Relaxed structures from a DFT study of the aqueous cleavage of the Ge-Ge bond of GeH(GeH3)(SiH3)-GeH3 (a cluster model of SiGe) by water; 3 further explicit waters

They can include metastable forms and fragments. Learned potentials proposed many of the starting structures.

The reactants' complex (3 Ge, 18 H, 4 O and 1 Si atoms, singlet), relaxed in B3LYP-D4 in a continuum of water:
26
pbc="F F F"
Si 3.427 -0.936 0.849
Ge 1.327 -0.241 -0.056
Ge 0.821 -1.508 -2.077
Ge 1.395 2.144 -0.568
O -2.502 -1.627 -0.113
O -2.216 0.896 -1.17
O -2.332 -0.563 2.424
O -1.956 1.945 1.354
H 3.418 -2.386 1.18
H 4.507 -0.692 -0.144
H 3.754 -0.178 2.087
H 0.225 -0.497 0.993
H 2.04 -1.494 -3.023
H -0.375 -0.891 -2.831
H 0.484 -2.978 -1.749
H 0.37 2.503 -1.665
H 1.073 2.987 0.686
H 2.797 2.548 -1.073
H -1.38 0.92 -1.661
H -2.472 -1.336 0.832
H -2.318 -0.047 -0.889
H -1.993 1.649 0.409
H -3.383 -2.012 -0.233
H -2.148 0.364 2.129
H -1.058 2.29 1.472
H -1.506 -0.86 2.837

The products' complex (3 Ge, 18 H, 4 O and 1 Si atoms, singlet), relaxed in B3LYP-D4 in a continuum of water:
26
pbc="F F F"
Si 0.247 2.947 0.748
Ge 1.156 1.337 -0.774
Ge 1.788 -0.86 0.093
Ge -0.601 -0.231 3.376
O 0.285 -1.2 -3.437
O -2.27 -0.176 -0.69
O -0.226 1.093 -1.974
O -1.257 -2.564 -1.603
H -1.03 2.451 1.316
H -0.011 4.219 0.023
H 1.21 3.206 1.848
H 2.328 1.941 -1.589
H 2.856 -0.71 1.194
H 0.567 -1.593 0.677
H 2.377 -1.713 -1.051
H -1.114 0.504 4.628
H -0.201 -1.669 3.747
H 0.619 0.511 2.809
H 1.214 -1.427 -3.276
H -0.224 -1.77 -2.808
H -1.718 -0.267 2.319
H -2.09 -0.092 0.26
H -1.56 0.361 -1.13
H -0.017 0.341 -2.581
H -1.67 -1.753 -1.212
H -0.66 -2.888 -0.911

An intermediate (3 Ge, 18 H, 4 O and 1 Si atoms, singlet), relaxed in B3LYP-D4 in a continuum of water:
26
pbc="F F F"
Si 1.886 -1.091 0.585
Ge 1.063 1.156 0.51
Ge -1.134 1.959 -0.181
Ge -1.326 -1.97 -1.296
O 0.784 -0.06 -3.142
O 0.241 0.936 2.581
O -1.543 -1.028 2.668
O 1.991 1.488 -1.413
H 3.037 -1.097 1.528
H 0.846 -2.007 1.102
H 2.355 -1.527 -0.75
H 2 2.223 1.097
H -2.243 1.1 0.444
H -1.278 3.411 0.322
H -1.246 1.94 -1.713
H -0.932 -3.493 -0.997
H -1.983 -1.737 0.15
H -2.727 -2.334 -1.987
H 0.157 -0.599 -2.579
H 0.206 0.424 -3.754
H 0.905 0.787 3.274
H 1.944 2.417 -1.693
H -1.688 -1.317 1.742
H -0.435 0.2 2.667
H -2.415 -0.728 2.97
H 1.534 0.948 -2.136

An intermediate (3 Ge, 18 H, 4 O and 1 Si atoms, singlet), relaxed in B3LYP-D4 in a continuum of water:
26
pbc="F F F"
Si 2.842 -1.242 1.846
Ge 1.428 0.446 0.893
Ge 1.292 0.412 -1.547
Ge -0.983 -2.85 0.37
O -0.281 0.147 1.576
O -0.841 3.651 -0.381
O -2.488 -0.049 -1.666
O -2.036 1.466 0.389
H 2.734 -2.501 1.069
H 4.253 -0.773 1.811
H 2.448 -1.495 3.255
H 1.723 1.855 1.446
H 2.695 0.661 -2.137
H 0.789 -0.964 -2.019
H 0.334 1.499 -2.072
H -1.863 -2.58 -0.954
H -1.845 -4.123 0.812
H 0.127 -3.69 -0.413
H -1.591 2.325 0.084
H -0.541 -0.801 1.361
H -0.545 4.178 0.378
H -0.024 3.388 -0.837
H -2.244 -0.958 -1.387
H -1.852 0.169 -2.368
H -2.232 0.906 -0.441
H -1.301 0.922 0.929

An intermediate (3 Ge, 18 H, 4 O and 1 Si atoms, singlet), relaxed in B3LYP-D4 in a continuum of water:
26
pbc="F F F"
Si 1.551 2.587 0.388
Ge 2.045 0.397 -0.457
Ge 2.227 -1.433 1.15
Ge -1.908 1.89 -1.227
O -0.281 -2.427 -1.56
O -1.482 -0.084 1.862
O 0.584 -0.028 -1.618
O -1.509 -2.618 0.818
H 0.363 2.545 1.271
H 1.346 3.551 -0.718
H 2.74 2.995 1.183
H 3.205 0.403 -1.471
H 1.189 -1.269 2.271
H 2.027 -2.78 0.437
H 3.643 -1.368 1.753
H -2.653 1.773 0.181
H -1.808 3.473 -1.228
H -3.215 1.771 -2.119
H -0.94 -2.551 -2.261
H -0.779 -2.534 -0.702
H -1.81 0.572 1.216
H -0.542 0.13 1.972
H -0.258 0.611 -1.514
H 0.239 -1.003 -1.592
H -2.434 -2.903 0.769
H -1.539 -1.702 1.195

A reactant or product on its own (2 Ge, 8 H, 1 O and 1 Si atoms, singlet), relaxed in B3LYP-D4 in a continuum of water:
12
pbc="F F F"
O -0.097 -1.921 1.175
Ge 0.499 -0.274 0.594
Si -1.198 1.344 1.11
Ge 1.059 -0.449 -1.779
H -0.874 -2.209 0.672
H 1.757 -0.088 1.469
H -2.434 1.028 0.347
H -0.732 2.703 0.731
H -1.512 1.324 2.563
H -0.21 -0.766 -2.595
H 1.653 0.882 -2.283
H 2.089 -1.575 -2.005
